Relaxed structures: Fm-3m CaS(100) on F-43m AlAs(100)

2 cells of CaS(100) on 2 of AlAs(100), with [010] along [001]; the film is strained by −0.3% and −0.3% in the plane and +0.4% along its normal. The learned potential PET-MAD placed the film on the substrate, for up to three pairs of terminations. DFT then relaxed up to 6 Å on each side of the interface, with the rest of the substrate held and the rest of the film rigid, and the same atoms of each slab alone.

The interface (14 Al, 14 As, 14 Ca and 14 S atoms), relaxed in r2SCAN+rVV10:
56
Lattice="4.0073 4.0073 0 -4.0073 4.0073 0 0 0 50.4" pbc="T T F"
As -2.002 3.728 6.626
As 2.004 4.293 6.629
Al 2.007 2.007 6.805
Al -4.006 4.005 8.098
Al 0 4.005 8.098
As 0.015 2 9.548
As -0.015 6.009 9.548
Al -2.004 2.004 10.961
Al 2.004 2.004 10.961
As -2.004 4.007 12.378
As 2.004 4.007 12.378
Al 0 0 13.795
Al 0 4.007 13.795
As 0 2.004 15.211
As 0 6.011 15.211
Al -2.004 2.004 16.628
Al 2.004 2.004 16.628
As -2.004 4.007 18.045
As 2.004 4.007 18.045
Al 0 0.024 19.46
Al 0 3.991 19.456
As 0 6.013 20.831
As 0 2.012 20.907
Al -1.952 5.989 22.292
Al 1.953 5.989 22.293
As -2.224 4.006 23.737
As 2.226 4.006 23.736
Al 0.001 3.564 24.36
S 0.001 2.595 26.536
Ca -2.099 4.513 26.691
Ca 2.102 4.513 26.691
S 0.001 6.422 26.794
S -2.029 4.519 29.537
S 2.033 4.519 29.537
Ca 0.002 6.498 29.528
Ca 0.001 2.545 29.552
S 0.002 2.515 32.376
Ca -2.002 4.518 32.376
Ca 2.005 4.518 32.376
S 0.002 6.522 32.376
Ca 0.002 2.515 35.228
S -2.002 4.518 35.228
S 2.005 4.518 35.228
Ca 0.002 6.522 35.228
S 0.002 2.515 38.08
Ca -2.002 4.518 38.08
Ca 2.005 4.518 38.08
S 0.002 6.522 38.08
Ca 0.003 2.514 40.94
S -2.002 4.517 40.905
S 2.006 4.517 40.905
Ca 0.003 6.521 40.94
Ca -1.999 4.515 43.702
Ca 2.009 4.515 43.702
S 0.005 2.513 43.783
S 0.005 6.52 43.783

The strained slab of Fm-3m CaS(100) alone (14 Ca and 14 S atoms), relaxed in r2SCAN+rVV10:
28
Lattice="4.0073 4.0073 0 -4.0073 4.0073 0 0 0 30.24" pbc="T T F"
S 0.003 2.515 6.563
S 0.003 6.522 6.563
Ca -2.001 4.518 6.656
Ca 2.007 4.519 6.657
Ca 0.003 2.516 9.415
S -2.001 4.52 9.437
S 2.006 4.52 9.437
Ca 0.003 6.523 9.415
S 0.003 2.517 12.268
Ca -2.001 4.521 12.268
Ca 2.006 4.521 12.268
S 0.003 6.524 12.268
Ca 0.003 2.517 15.12
S -2.001 4.521 15.12
S 2.006 4.521 15.12
Ca 0.003 6.524 15.12
S 0.003 2.517 17.972
Ca -2.001 4.521 17.972
Ca 2.006 4.521 17.972
S 0.003 6.524 17.972
Ca 0.004 2.516 20.832
S -2.001 4.52 20.797
S 2.007 4.52 20.797
Ca 0.004 6.523 20.832
Ca -1.998 4.518 23.594
Ca 2.01 4.518 23.594
S 0.006 2.515 23.675
S 0.006 6.522 23.675

The interface (14 Al, 14 As, 14 Ca and 14 S atoms), relaxed in r2SCAN+rVV10:
56
Lattice="4.0073 4.0073 0 -4.0073 4.0073 0 0 0 53.76" pbc="T T F"
As -2.001 3.984 6.774
Al -3.483 4.006 8.567
Al -0.526 4.009 8.571
As 0.004 2.005 9.883
As 0 6.012 9.886
Al 2.004 2.027 11.314
Al 2.005 5.987 11.312
As -2.004 4.007 12.724
As 2.004 4.007 12.724
Al 0 0 14.14
Al 0 4.007 14.14
As 0 2.004 15.557
As 0 6.011 15.557
Al -2.004 2.004 16.974
Al 2.004 2.004 16.974
As -2.004 4.007 18.391
As 2.004 4.007 18.391
Al 0 0 19.808
Al 0 4.007 19.808
As 0.003 2.003 21.233
As 0.001 6.011 21.214
Al -1.982 6.01 22.644
Al 1.987 6.01 22.64
As -2 4.004 24.076
As 2.005 4.009 24.076
Al 0.003 0.539 25.381
Al 0.003 3.459 25.383
As 0.032 1.996 27.2
Ca -1.931 2.032 29.901
S -3.948 4.006 29.875
S 0.059 4.066 29.87
Ca -1.96 6.039 29.902
S -1.937 2.034 32.712
Ca -3.946 4.032 32.707
Ca 0.061 4.042 32.704
S -1.948 6.041 32.711
Ca -1.943 2.034 35.549
S -3.946 4.037 35.549
S 0.061 4.037 35.549
Ca -1.942 6.041 35.549
S -1.943 2.034 38.401
Ca -3.946 4.037 38.401
Ca 0.061 4.037 38.401
S -1.942 6.041 38.401
Ca -1.943 2.034 41.253
S -3.946 4.037 41.253
S 0.061 4.037 41.253
Ca -1.942 6.041 41.253
S -1.942 2.033 44.078
Ca -3.944 4.036 44.113
Ca 0.063 4.036 44.113
S -1.942 6.04 44.078
Ca -1.939 2.031 46.875
Ca -1.939 6.038 46.875
S -3.943 4.035 46.956
S 0.064 4.035 46.956
